Relaxed structures from a DFT study of these cases:
- cleavage on the (111) plane of RuSi (Pm-3m)
- the (111) surface of RuSi (Pm-3m); cut between atomic planes 0.84 Å apart, with Ru outermost on one side and Si on the other

They can include metastable forms, forms that only their symmetry keeps from distorting, and reference structures, such as a clean host or a free molecule. Many lattices were held, and may come from another functional. Learned potentials proposed many of the starting structures, and made any amorphous part.

A slab (10 Ru and 10 Si atoms), relaxed in r2SCAN with the first 6 atoms held:
20
Lattice="4.1198 0 0 2.0599 3.5679 0 0 0 28.5" pbc="T T F"
Ru 2.06 1.189 12.137
Si 0 0 12.978
Ru 4.12 2.379 13.819
Si 2.06 1.189 14.66
Ru 0 0 15.501
Si 4.12 2.379 16.342
Si 4.12 2.379 6.333
Ru 2.06 1.189 7.168
Si 0 0 7.734
Ru 4.12 2.379 8.815
Si 2.06 1.189 9.582
Ru 0 0 10.477
Si 4.12 2.379 11.292
Ru 2.06 1.189 17.141
Si 0 0 18.05
Ru 4.12 2.379 18.802
Si 2.06 1.189 19.721
Ru 0 0 20.431
Si 4.12 2.379 21.428
Ru 2.06 1.189 22.042

A slab (20 Ru and 20 Si atoms), relaxed in r2SCAN with the first 12 atoms held:
40
Lattice="4.1198 0 0 0 7.1358 0 0 0 28.5" pbc="T T F"
Ru 2.06 1.189 12.137
Ru 0 4.757 12.137
Si 0 0 12.978
Si 2.06 3.568 12.978
Ru 0 2.379 13.819
Ru 2.06 5.946 13.819
Si 2.06 1.189 14.66
Si 0 4.757 14.66
Ru 0 0 15.501
Ru 2.06 3.568 15.501
Si 0 2.379 16.342
Si 2.06 5.946 16.342
Si 0 2.379 6.336
Si 2.06 5.946 6.336
Ru 2.06 1.189 7.17
Ru 0 4.757 7.17
Si 0 0 7.732
Si 2.06 3.568 7.732
Ru 0 2.379 8.817
Ru 2.06 5.946 8.817
Si 2.06 1.189 9.583
Si 0 4.757 9.583
Ru 0 0 10.479
Ru 2.06 3.568 10.479
Si 0 2.379 11.292
Si 2.06 5.946 11.292
Ru 2.06 1.189 17.14
Ru 0 4.757 17.14
Si 0 0 18.048
Si 2.06 3.568 18.048
Ru 0 2.379 18.8
Ru 2.06 5.946 18.8
Si 2.06 1.189 19.718
Si 0 4.757 19.718
Ru 0 0 20.427
Ru 2.06 3.568 20.427
Si 0 2.378 21.425
Si 2.06 5.946 21.425
Ru 2.06 1.189 22.038
Ru 0 4.757 22.038

A slab (20 Ru and 20 Si atoms), relaxed in r2SCAN with the first 10 atoms held:
40
Lattice="4.1198 0 0 0 7.1358 0 0 0 29.3" pbc="T T F"
Si 0.001 0 12.977
Si 2.06 3.568 12.977
Ru 0.001 2.379 13.818
Ru 2.06 5.946 13.818
Si 2.06 1.189 14.659
Si 0.001 4.757 14.659
Ru 0.001 0 15.5
Ru 2.06 3.568 15.5
Si 0.001 2.379 16.341
Si 2.06 5.946 16.341
Si 2.06 5.93 6.465
Ru 2.06 1.118 7.25
Ru 0.001 4.82 7.196
Si 0.001 0.042 7.811
Si 2.06 3.538 7.834
Ru 0.001 2.418 8.846
Ru 2.06 5.919 8.88
Si 2.06 1.184 9.607
Si 0.001 4.76 9.596
Ru 2.06 3.571 10.516
Ru 0.001 7.126 10.486
Si 0.001 2.378 11.252
Si 2.06 5.942 11.324
Ru 2.06 1.185 12.163
Ru 0.001 4.759 12.17
Ru 2.06 1.187 17.148
Ru 0.001 4.762 17.156
Si 0.001 0.004 17.994
Si 2.06 3.569 18.066
Ru 0.001 2.376 18.803
Ru 2.06 5.956 18.833
Si 2.06 1.187 19.723
Si 0.001 4.762 19.712
Ru 0.001 0.028 20.439
Ru 2.06 3.529 20.473
Si 0.001 2.409 21.484
Si 2.06 5.905 21.508
Ru 2.06 1.127 22.123
Ru 0.001 4.828 22.069
Si 0.001 0.016 22.853

A slab (20 Ru and 20 Si atoms), relaxed in r2SCAN with the first 10 atoms held:
40
Lattice="4.1198 0 0 0 7.1358 0 0 0 29.3" pbc="T T F"
Ru 0.001 2.378 12.977
Ru 2.061 5.946 12.977
Si 2.061 1.189 13.818
Si 0.001 4.757 13.818
Ru 0.001 0 14.659
Ru 2.061 3.568 14.659
Si 0.001 2.378 15.5
Si 2.061 5.946 15.5
Ru 2.061 1.189 16.341
Ru 0.001 4.757 16.341
Ru 2.061 1.19 6.493
Si 0.001 0.049 7.029
Si 2.061 3.52 7.173
Ru 0.001 2.443 8.037
Ru 2.061 5.897 7.992
Si 0.001 4.772 8.625
Si 2.061 1.209 8.797
Ru 0.001 7.122 9.639
Ru 2.061 3.569 9.686
Si 0.001 2.401 10.427
Si 2.061 5.925 10.419
Ru 2.061 1.177 11.311
Ru 0.001 4.769 11.327
Si 2.061 3.573 12.137
Si 0.001 7.133 12.13
Si 2.061 3.57 17.189
Si 0.001 7.13 17.181
Ru 0.001 2.391 18.007
Ru 2.061 5.934 17.991
Si 2.061 1.166 18.892
Si 0.001 4.778 18.9
Ru 0.001 7.134 19.633
Ru 2.061 3.581 19.68
Si 0.001 2.358 20.522
Si 2.061 5.931 20.694
Ru 2.061 1.124 21.281
Ru 0.001 4.806 21.326
Si 0.001 0.048 22.146
Si 2.061 3.518 22.289
Ru 0.001 2.377 22.826
